Relaxed structures: Cmc21 WP2(010) on Pm-3m YAg(100)

5 cells of WP2(010) on 6 of YAg(100), with [001] along [011]; the film is strained by +2.7% and −3.4% in the plane and +0.4% along its normal. The learned potential PET-MAD placed the film on the substrate, for up to three pairs of terminations. DFT then relaxed up to 6 Å on each side of the interface, with the rest of the substrate held and the rest of the film rigid, and the same atoms of each slab alone.

The interface (24 Ag, 60 P, 30 W and 24 Y atoms), relaxed in r2SCAN+rVV10:
138
Lattice="3.61 3.61 0 -10.83 10.83 0 0 0 43.2" pbc="T T F"
Ag -1.803 1.807 6.702
Ag 1.807 1.807 6.702
Ag -5.413 5.417 6.702
Ag -1.803 5.417 6.702
Ag -9.023 9.027 6.702
Ag -5.413 9.027 6.702
Y 0 3.607 8.413
Y -3.61 7.218 8.413
Y 0 7.218 8.413
Y -7.22 10.828 8.413
Y -3.61 10.828 8.413
Y -7.22 14.438 8.413
Ag -1.802 1.808 10.237
Ag 1.808 1.808 10.237
Ag -5.412 5.418 10.237
Ag -1.802 5.418 10.237
Ag -9.022 9.028 10.237
Ag -5.412 9.028 10.237
Y 0 0 12.02
Y -3.61 3.61 12.02
Y 0 3.61 12.02
Y -7.22 7.22 12.02
Y -3.61 7.22 12.02
Y -7.22 10.83 12.02
Ag -1.805 1.805 13.825
Ag 1.805 1.805 13.825
Ag -5.415 5.415 13.825
Ag -1.805 5.415 13.825
Ag -9.025 9.025 13.825
Ag -5.415 9.025 13.825
Y -0.008 3.602 15.456
Y -0.048 7.244 15.636
Y -7.197 14.393 15.636
Y -7.215 7.225 15.738
Y -3.645 7.31 15.723
Y -7.129 10.793 15.725
Ag 1.777 5.389 17.093
Ag -1.913 5.463 17.269
Ag -8.975 12.524 17.27
Ag -5.306 5.481 17.524
Ag -8.965 9.139 17.524
Ag -5.449 8.98 17.606
Y -0.054 3.555 18.778
Y 3.323 3.854 19.348
Y 0.244 6.933 19.348
Y -3.624 10.818 19.476
Y -3.355 7.071 19.586
Y -7.369 11.084 19.587
P -5.145 5.258 20.228
P -9.183 9.295 20.229
P 1.346 2.295 20.706
P -1.315 4.955 20.705
P -5.377 9.063 20.709
W -0.977 2.632 21.911
P 2.372 3.779 22.141
W -3.299 4.792 22.107
P 0.17 5.981 22.14
W -5.34 6.923 22.126
W -7.516 9.099 22.127
W -9.647 11.14 22.107
P -2.257 7.912 22.23
P -6.527 12.182 22.23
P -4.144 10.295 22.264
P 0.489 1.966 23.776
P -1.644 4.099 23.776
P -3.852 6.278 23.892
P -5.986 8.454 23.898
P -8.161 10.588 23.892
W 0.82 4.43 23.989
W -1.373 6.572 24.082
W -3.544 8.753 24.113
W -5.688 10.897 24.113
W -7.868 13.068 24.082
P -0.637 0.828 25.255
P -2.781 2.971 25.255
P -4.976 5.117 25.309
P -7.134 7.304 25.324
P -9.321 9.462 25.309
P 0.094 3.722 26.403
P -2.073 5.888 26.403
P -4.238 8.054 26.403
P -6.404 10.22 26.403
P -8.57 12.386 26.403
W 0.092 1.521 27.582
W -2.074 3.687 27.582
W -4.24 5.853 27.582
W -6.406 8.019 27.582
W -8.572 10.185 27.582
P 1.247 4.833 27.851
P -0.919 6.999 27.851
P -3.085 9.165 27.851
P -5.251 11.331 27.851
P -7.417 13.497 27.851
P -0.557 3.03 29.424
P -2.723 5.196 29.424
P -4.889 7.362 29.424
P -7.055 9.528 29.424
P -9.221 11.694 29.424
W 1.896 3.329 29.693
W -0.27 5.495 29.693
W -2.436 7.661 29.693
W -4.602 9.827 29.693
W -6.768 11.993 29.693
P -1.715 1.92 30.871
P -3.881 4.087 30.871
P -6.047 6.252 30.871
P -8.213 8.418 30.871
P -10.379 10.584 30.871
P 1.161 2.605 31.987
P -1.005 4.771 31.987
P -3.171 6.937 31.987
P -5.337 9.103 31.987
P -7.503 11.269 31.987
W -0.999 2.613 33.202
W -3.165 4.779 33.202
W -5.331 6.945 33.202
W -7.497 9.111 33.202
W -9.663 11.277 33.202
P 2.324 3.767 33.373
P 0.158 5.933 33.373
P -2.008 8.099 33.373
P -4.174 10.265 33.373
P -6.34 12.431 33.373
W 0.81 4.422 35.126
W -1.356 6.588 35.126
W -3.522 8.754 35.126
W -5.688 10.92 35.126
W -7.854 13.086 35.126
P 0.505 1.947 35.16
P -1.661 4.112 35.16
P -3.827 6.279 35.16
P -5.993 8.444 35.16
P -8.159 10.611 35.16
P 2.863 4.308 36.519
P 0.697 6.474 36.519
P -1.469 8.64 36.519
P -3.635 10.806 36.519
P -5.801 12.972 36.519

The strained slab of Cmc21 WP2(010) alone (60 P and 30 W atoms), relaxed in r2SCAN+rVV10:
90
Lattice="3.61 3.61 0 -10.83 10.83 0 0 0 28.8" pbc="T T F"
P 1.093 2.536 6.54
P -1.073 4.702 6.54
P -3.239 6.868 6.54
P -5.405 9.034 6.54
P -7.571 11.2 6.54
W -0.978 2.631 7.867
W -3.143 4.797 7.867
W -5.309 6.963 7.867
W -7.475 9.129 7.867
W -9.642 11.295 7.867
P 2.311 3.753 7.974
P 0.145 5.919 7.974
P -2.021 8.085 7.974
P -4.187 10.251 7.974
P -6.353 12.417 7.974
P 0.503 1.947 9.643
P -1.663 4.113 9.643
P -3.829 6.279 9.643
P -5.995 8.444 9.643
P -8.161 10.61 9.643
W 0.798 4.409 9.842
W -1.368 6.575 9.842
W -3.534 8.741 9.842
W -5.7 10.907 9.842
W -7.866 13.073 9.842
P -0.644 0.799 11.062
P -2.81 2.965 11.062
P -4.976 5.131 11.062
P -7.142 7.297 11.062
P -9.308 9.463 11.062
P 0.093 3.722 12.167
P -2.073 5.888 12.167
P -4.239 8.054 12.167
P -6.405 10.22 12.167
P -8.571 12.386 12.167
W 0.091 1.521 13.345
W -2.075 3.687 13.345
W -4.241 5.853 13.345
W -6.407 8.019 13.345
W -8.573 10.185 13.345
P 1.246 4.833 13.615
P -0.92 6.999 13.615
P -3.086 9.165 13.615
P -5.252 11.331 13.615
P -7.418 13.497 13.615
P -0.558 3.03 15.187
P -2.724 5.196 15.187
P -4.89 7.362 15.187
P -7.056 9.528 15.187
P -9.222 11.694 15.187
W 1.895 3.329 15.456
W -0.271 5.495 15.456
W -2.437 7.661 15.456
W -4.603 9.827 15.456
W -6.769 11.993 15.456
P -1.716 1.921 16.635
P -3.882 4.087 16.635
P -6.048 6.252 16.635
P -8.214 8.418 16.635
P -10.38 10.584 16.635
P 1.16 2.605 17.751
P -1.006 4.771 17.751
P -3.172 6.937 17.751
P -5.338 9.103 17.751
P -7.504 11.269 17.751
W -1 2.613 18.966
W -3.166 4.779 18.966
W -5.332 6.945 18.966
W -7.498 9.111 18.966
W -9.664 11.277 18.966
P 2.323 3.767 19.137
P 0.157 5.933 19.137
P -2.009 8.099 19.137
P -4.175 10.265 19.137
P -6.341 12.431 19.137
P 0.504 1.947 20.923
P -1.662 4.112 20.923
W 0.809 4.422 20.89
P -3.828 6.279 20.923
W -1.357 6.588 20.89
P -5.994 8.444 20.923
W -3.523 8.754 20.89
P -8.16 10.611 20.923
W -5.689 10.92 20.89
W -7.855 13.086 20.89
P 2.862 4.308 22.283
P 0.696 6.474 22.283
P -1.47 8.64 22.283
P -3.636 10.806 22.283
P -5.802 12.972 22.283
